Relaxed crystal structures

Co3Se4 (C2/m), relaxed in PBE:
{"group": "C2/m", "cell": {"a": 12.111, "b": 3.595, "c": 6.165, "beta": 121.95}, "sites": [["Co", "2a", 0, 0, 0], ["Co", "4i", 0.2598, 0, 0.2419], ["Se", "4i", 0.1243, 0, 0.7912], ["Se", "4i", 0.3659, 0, 0.7064]]}

Cr3Se4 (C2/m), relaxed in PBE:
{"group": "C2/m", "cell": {"a": 13.365, "b": 3.643, "c": 6.277, "beta": 119.34}, "sites": [["Cr", "2a", 0, 0, 0], ["Cr", "4i", 0.2551, 0, 0.2238], ["Se", "4i", 0.118, 0, 0.7788], ["Se", "4i", 0.3628, 0, 0.7026]]}

NaCr2S4 (C2/m), relaxed in PBE:
{"group": "C2/m", "cell": {"a": 15.355, "b": 3.414, "c": 5.719, "beta": 115.54}, "sites": [["Na", "2a", 0, 0, 0], ["Cr", "4i", 0.2525, 0, 0.2272], ["S", "4i", 0.1455, 0, 0.7912], ["S", "4i", 0.3414, 0, 0.6921]]}

NaV2O4 (C2/m), relaxed in PBE:
{"group": "C2/m", "cell": {"a": 11.417, "b": 2.906, "c": 4.999, "beta": 98.53}, "sites": [["Na", "2a", 0, 0, 0], ["V", "4i", 0.2417, 0, 0.7341], ["O", "4i", 0.1558, 0, 0.3762], ["O", "4i", 0.3441, 0, 0.1089]]}

KV2O4 (C2/m), relaxed in PBE:
{"group": "C2/m", "cell": {"a": 12.746, "b": 2.994, "c": 4.974, "beta": 95.87}, "sites": [["K", "2a", 0, 0, 0], ["V", "4i", 0.2483, 0, 0.7384], ["O", "4i", 0.1661, 0, 0.3899], ["O", "4i", 0.3301, 0, 0.1028]]}

KMn2O4 (C2/m), relaxed in PBE:
{"group": "C2/m", "cell": {"a": 12.69, "b": 3.007, "c": 4.949, "beta": 97.53}, "sites": [["K", "2a", 0, 0, 0], ["Mn", "4i", 0.2489, 0, 0.7477], ["O", "4i", 0.172, 0, 0.3921], ["O", "4i", 0.3298, 0, 0.1025]]}

KCr2O4 (C2/m), relaxed in PBE:
{"group": "C2/m", "cell": {"a": 12.658, "b": 2.987, "c": 5.05, "beta": 98.01}, "sites": [["K", "2a", 0, 0, 0], ["Cr", "4i", 0.2477, 0, 0.7479], ["O", "4i", 0.1732, 0, 0.3851], ["O", "4i", 0.3302, 0, 0.1089]]}

SrV2O4 (C2/m), relaxed in PBE:
{"group": "C2/m", "cell": {"a": 11.544, "b": 3.169, "c": 4.89, "beta": 94.46}, "sites": [["Sr", "2a", 0, 0, 0], ["V", "4i", 0.2495, 0, 0.7311], ["O", "4i", 0.1527, 0, 0.3893], ["O", "4i", 0.3412, 0, 0.1042]]}

RbCr2O4 (C2/m), relaxed in PBE:
{"group": "C2/m", "cell": {"a": 13.215, "b": 3.019, "c": 5.04, "beta": 96.76}, "sites": [["Rb", "2a", 0, 0, 0], ["Cr", "4i", 0.2483, 0, 0.746], ["O", "4i", 0.1752, 0, 0.39], ["O", "4i", 0.3246, 0, 0.1064]]}

NaCr2O4 (C2/m), relaxed in PBE:
{"group": "C2/m", "cell": {"a": 12.42, "b": 2.937, "c": 4.951, "beta": 114.96}, "sites": [["Na", "2a", 0, 0, 0], ["Cr", "4i", 0.2622, 0, 0.2594], ["O", "4i", 0.1564, 0, 0.8221], ["O", "4i", 0.338, 0, 0.6862]]}
